Relaxed crystal structures

TlV5Se8 (Cm), relaxed in r2SCAN:
{"group": "Cm", "cell": {"a": 18.846, "b": 3.663, "c": 8.949, "beta": 105.18}, "sites": [["Tl", "2a", 0, 0, 0], ["V", "2a", 0.149, 0, 0.4674], ["V", "2a", 0.2004, 0, 0.8307], ["V", "2a", 0.4818, 0, 0.4924], ["V", "2a", 0.7762, 0, 0.1294], ["V", "2a", 0.8432, 0, 0.5043], ["Se", "2a", 0.0646, 0, 0.6443], ["Se", "2a", 0.2544, 0, 0.3269], ["Se", "2a", 0.3263, 0, 0.9932], ["Se", "2a", 0.4068, 0, 0.6799], ["Se", "2a", 0.5728, 0, 0.3103], ["Se", "2a", 0.6513, 0, 0.9732], ["Se", "2a", 0.7325, 0, 0.6436], ["Se", "2a", 0.9154, 0, 0.3141]]}

TlCo2Se2 (I4/mmm), relaxed in PBEsol:
{"group": "I4/mmm", "cell": {"a": 3.747, "c": 13.441}, "sites": [["Tl", "2a", 0, 0, 0], ["Co", "4d", 0, 0.5, 0.25], ["Se", "4e", 0, 0, 0.3491]]}

TlCo2ScSe4 (P-3m1), relaxed in r2SCAN:
{"group": "P-3m1", "cell": {"a": 3.933, "c": 14.272}, "sites": [["Sc", "1a", 0, 0, 0], ["Tl", "1b", 0, 0, 0.5], ["Co", "2d", "1/3", "2/3", 0.2711], ["Se", "2d", "1/3", "2/3", 0.1032], ["Se", "2d", "2/3", "1/3", 0.3293]]}

TlMn2ScSe4 (P-3m1), relaxed in r2SCAN:
{"group": "P-3m1", "cell": {"a": 4.024, "c": 14.68}, "sites": [["Sc", "1a", 0, 0, 0], ["Tl", "1b", 0, 0, 0.5], ["Mn", "2d", "1/3", "2/3", 0.2694], ["Se", "2d", "1/3", "2/3", 0.098], ["Se", "2d", "2/3", "1/3", 0.3372]]}

TlFeSe2 (P3m1), relaxed in r2SCAN:
{"group": "P3m1", "cell": {"a": 4.002, "c": 7.966}, "sites": [["Fe", "1a", 0, 0, 0.1145], ["Se", "1a", 0, 0, 0.3997], ["Se", "1b", "1/3", "2/3", 0.0084], ["Tl", "1c", "2/3", "1/3", 0.6318]]}

TlMnScSe3 (R3m), relaxed in r2SCAN:
{"group": "R3m", "cell": {"a": 4.001, "c": 33.596}, "sites": [["Sc", "3a", 0, 0, 0], ["Tl", "3a", 0, 0, 0.2197], ["Mn", "3a", 0, 0, 0.4513], ["Se", "3a", 0, 0, 0.3763], ["Se", "3a", 0, 0, 0.6225], ["Se", "3a", 0, 0, 0.8147]]}

TlMnRhSe3 (R3m), relaxed in r2SCAN:
{"group": "R3m", "cell": {"a": 3.877, "c": 32.38}, "sites": [["Rh", "3a", 0, 0, 0], ["Tl", "3a", 0, 0, 0.223], ["Mn", "3a", 0, 0, 0.4475], ["Se", "3a", 0, 0, 0.3701], ["Se", "3a", 0, 0, 0.6295], ["Se", "3a", 0, 0, 0.8153]]}

TlMnRhSe3 (R3m), relaxed in r2SCAN:
{"group": "R3m", "cell": {"a": 3.858, "c": 32.781}, "sites": [["Rh", "3a", 0, 0, 0], ["Tl", "3a", 0, 0, 0.8891], ["Mn", "3a", 0, 0, 0.4467], ["Se", "3a", 0, 0, 0.3698], ["Se", "3a", 0, 0, 0.6296], ["Se", "3a", 0, 0, 0.1473]]}

TlMnRhSe3 (P63mc), relaxed in r2SCAN:
{"group": "P6_3mc", "cell": {"a": 3.862, "c": 21.824}, "sites": [["Rh", "2a", 0, 0, 0], ["Tl", "2a", 0, 0, 0.3336], ["Mn", "2b", "1/3", "2/3", 0.1699], ["Se", "2b", "1/3", "2/3", 0.0546], ["Se", "2b", "1/3", "2/3", 0.7207], ["Se", "2b", "1/3", "2/3", 0.4442]]}

TlMnRhSe3 (Cmcm), relaxed in r2SCAN:
{"group": "Cmcm", "cell": {"a": 3.851, "b": 14.52, "c": 9.814}, "sites": [["Rh", "4a", 0, 0, 0], ["Tl", "4c", 0, 0.7566, 0.25], ["Mn", "4c", 0, 0.4649, 0.25], ["Se", "4c", 0, 0.0681, 0.25], ["Se", "8f", 0, 0.3845, 0.0314]]}
